Relaxed surfaces of Cs3WAsSe3 (Pnma)

Miller indices refer to the conventional cell with roughly a = 10.0 Å, b = 11.6 Å, c = 10.0 Å. A slab's termination, or an adsorbate's site, needn't be the most stable one. Unless it was free, the lattice is the bulk crystal's, which may come from another functional.

A (001) slab (4 As, 12 Cs, 12 Se and 4 W atoms), relaxed in r2SCAN:
32
Lattice="10.272 0 0 0 12.0024 0 0 0 26.6404" pbc="T T F"
Se 8.253 9.002 8.154
Cs 0.318 6.303 8.68
Cs 0.318 11.7 8.68
Cs 6.377 3.001 9.948
As 0.002 3.001 10.126
Se 3.266 1.038 10.207
Se 3.266 4.963 10.207
W 8.167 9.002 10.503
W 2.158 3.001 10.92
Se 7.056 7.049 11.246
Se 7.056 10.955 11.246
As 0.054 9.002 11.333
Cs 3.872 9.002 11.661
Cs 9.82 0.458 12.976
Cs 9.82 5.543 12.976
Se 2.114 3.001 13.285
Se 7.25 3.001 13.356
Cs 4.684 0.458 13.664
Cs 4.684 5.543 13.664
Cs 9.008 9.002 14.979
As 5.19 9.002 15.307
Se 1.92 7.049 15.395
Se 1.92 10.955 15.395
W 7.294 3.001 15.721
W 3.031 9.002 16.138
Se 8.402 1.038 16.433
Se 8.402 4.963 16.433
As 5.138 3.001 16.514
Cs 1.241 3.001 16.692
Cs 5.454 6.303 17.96
Cs 5.454 11.7 17.96
Se 3.117 9.002 18.486

A (001) slab (4 As, 12 Cs, 12 Se and 4 W atoms), relaxed in r2SCAN:
32
Lattice="10.272 0 0 0 12.0024 0 0 0 28.5619" pbc="T T F"
Cs 6.366 3.001 7.931
As 0.148 3.001 8.461
Se 3.408 1.042 8.601
Se 3.408 4.959 8.601
W 2.291 3.001 9.268
Cs 9.968 0.584 11.117
Cs 9.968 5.417 11.117
Se 7.198 3.001 11.529
Se 2.171 3.001 11.677
Cs 4.52 0.361 12.022
Cs 4.52 5.64 12.022
Cs 8.874 9.002 13.645
As 4.978 9.002 13.745
W 7.389 3.001 13.897
Se 1.725 7.038 13.996
Se 1.725 10.966 13.996
Se 8.547 1.036 14.566
Se 8.547 4.965 14.566
W 2.883 9.002 14.665
As 5.295 3.001 14.817
Cs 1.398 3.001 14.917
Cs 5.752 6.362 16.54
Cs 5.752 11.641 16.54
Se 8.101 9.002 16.885
Se 3.074 9.002 17.033
Cs 0.304 6.585 17.445
Cs 0.304 11.418 17.445
W 7.981 9.002 19.294
Se 6.864 7.044 19.961
Se 6.864 10.96 19.961
As 10.124 9.002 20.101
Cs 3.906 9.002 20.631

A (011) slab (8 As, 24 Cs, 24 Se and 8 W atoms), relaxed in r2SCAN:
64
Lattice="10.272 0 0 0 15.8433 0 0 0 31.4597" pbc="T T F"
Se 3.487 3.159 8.362
Se 1.649 11.081 8.362
Cs 6.527 1.516 9.476
As 0.182 1.705 9.494
Cs 8.881 9.438 9.476
As 4.954 9.627 9.494
Cs 10.02 5.36 9.891
Cs 5.388 13.281 9.891
W 2.307 2.238 10.164
W 2.829 10.159 10.164
Cs 4.512 6.077 10.343
Cs 0.624 13.998 10.343
Se 3.409 0.314 11.026
Se 1.727 8.235 11.026
Se 7.245 4.033 11.742
Se 8.163 11.955 11.742
Se 2.167 3.865 11.9
Se 2.969 11.787 11.9
Se 8.537 7.499 12.792
Se 6.871 15.42 12.792
Cs 9.778 1.79 13.189
Cs 5.63 9.711 13.189
W 7.393 5.572 13.541
W 8.015 13.494 13.541
Cs 4.71 2.366 13.879
Cs 0.427 10.288 13.879
As 5.274 6.135 14.194
As 10.134 14.057 14.194
Cs 1.505 6.325 14.416
Cs 3.631 14.247 14.416
Se 8.499 4.552 15.361
Se 6.909 12.474 15.361
Se 1.773 2.198 16.099
Se 3.363 10.12 16.099
Cs 8.767 0.425 17.044
Cs 6.641 8.347 17.044
As 4.998 0.615 17.266
As 0.138 8.537 17.266
Cs 5.563 4.384 17.58
Cs 9.846 12.306 17.58
W 2.879 1.178 17.919
W 2.257 9.1 17.919
Cs 0.494 4.961 18.271
Cs 4.642 12.882 18.271
Se 3.401 7.173 18.668
Se 1.735 15.095 18.668
Se 8.105 2.885 19.56
Se 7.303 10.807 19.56
Se 3.027 2.718 19.718
Se 2.109 10.639 19.718
Se 6.863 6.437 20.434
Se 8.545 14.359 20.434
Cs 5.76 0.674 21.117
Cs 9.648 8.596 21.117
W 7.965 4.513 21.296
W 7.443 12.435 21.296
Cs 0.252 1.391 21.569
Cs 4.884 9.313 21.569
As 10.09 5.045 21.966
Cs 3.745 5.234 21.984
As 5.318 12.967 21.966
Cs 1.391 13.156 21.984
Se 6.785 3.592 23.098
Se 8.623 11.513 23.098

A (110) slab (8 As, 24 Cs, 24 Se and 8 W atoms), relaxed in r2SCAN:
64
Lattice="10.3417 0 0 0 15.7979 0 0 0 31.8822" pbc="T T F"
As 9.496 4.578 8.385
Se 1.708 11.192 8.884
Cs 6.256 3.136 9.301
Cs 1.932 6.776 9.354
Se 2.404 3.004 9.535
Se 9.329 1.063 9.749
Se 8.268 10.401 9.684
W 0.066 3.164 9.924
Cs 2.14 15.054 9.983
Cs 7.31 13.895 10.065
W 0.072 10.906 10.544
Cs 8.256 7.001 10.738
Cs 4.406 10.101 11.082
Se 10.212 12.917 11.792
Se 4.665 6.472 11.884
As 5.777 0.887 12.025
As 0.744 9.218 11.963
Se 10.015 4.086 12.089
Cs 3.049 3.284 13.112
Se 5.607 13.09 13.218
Cs 9.346 0.249 13.428
Se 2.599 15.482 13.647
W 4.957 15.326 13.671
Cs 8.247 10.658 14.018
W 5.361 7.108 14.071
Se 7.716 7.017 14.189
Cs 2.199 11.907 14.179
Cs 7.382 3.434 14.635
Cs 0.929 6.617 14.736
Se 4.682 9.294 14.656
As 4.504 5.65 15.611
Se 5.774 0.267 15.766
Se 0.603 3.073 16.116
As 9.675 13.487 16.271
Cs 6.099 12.521 17.146
Se 9.853 9.844 17.226
Cs 2.211 15.703 17.247
Cs 7.37 7.23 17.703
Se 2.545 12.12 17.693
W 0.19 12.03 17.811
Cs 3.076 8.479 17.864
Se 7.77 3.655 18.235
W 10.127 3.811 18.211
Cs 4.176 3.09 18.454
Se 0.436 6.048 18.665
Cs 8.22 0.056 18.77
Se 4.844 15.051 19.793
As 0.606 2.452 19.857
As 5.915 9.92 19.919
Se 9.836 12.665 19.998
Se 5.041 6.221 20.09
Cs 9.577 9.036 20.8
Cs 3.085 12.137 21.144
W 5.242 8.231 21.338
Cs 2.139 5.242 21.817
Cs 7.311 4.083 21.899
W 5.237 0.176 21.958
Se 4.159 2.277 22.133
Se 3.097 8.737 22.198
Se 7.575 0.335 22.348
Cs 7.102 12.361 22.528
Cs 1.085 0.203 22.581
Se 6.879 7.946 22.998
As 4.325 14.56 23.497

A (010) slab (4 As, 12 Cs, 12 Se and 4 W atoms), relaxed in r2SCAN:
32
Lattice="10.272 0 0 0 10.3417 0 0 0 27.4104" pbc="T T F"
Cs 9.776 2.177 8.3
Cs 4.64 2.993 8.3
Se 8.402 5.557 8.657
Se 3.266 9.955 8.657
Cs 1.381 6.377 10.456
Cs 6.517 9.136 10.456
W 2.208 0.301 10.648
W 7.344 4.87 10.648
Se 7.209 2.483 10.676
Se 2.073 2.688 10.676
As 5.207 5.7 10.71
As 0.071 9.813 10.71
Se 8.517 5.645 12.546
Se 3.381 9.867 12.546
Cs 9.76 2.178 13.263
Cs 4.624 2.992 13.263
Cs 5.648 7.349 14.147
Cs 0.512 8.163 14.147
Se 6.891 0.474 14.864
Se 1.755 4.696 14.864
As 10.201 0.529 16.701
As 5.065 4.642 16.701
Se 8.199 7.654 16.734
Se 3.063 7.859 16.734
W 2.928 5.472 16.763
W 8.064 10.041 16.763
Cs 3.755 1.206 16.954
Cs 8.891 3.965 16.954
Se 7.006 0.386 18.753
Se 1.87 4.784 18.753
Cs 5.632 7.348 19.111
Cs 0.496 8.164 19.111
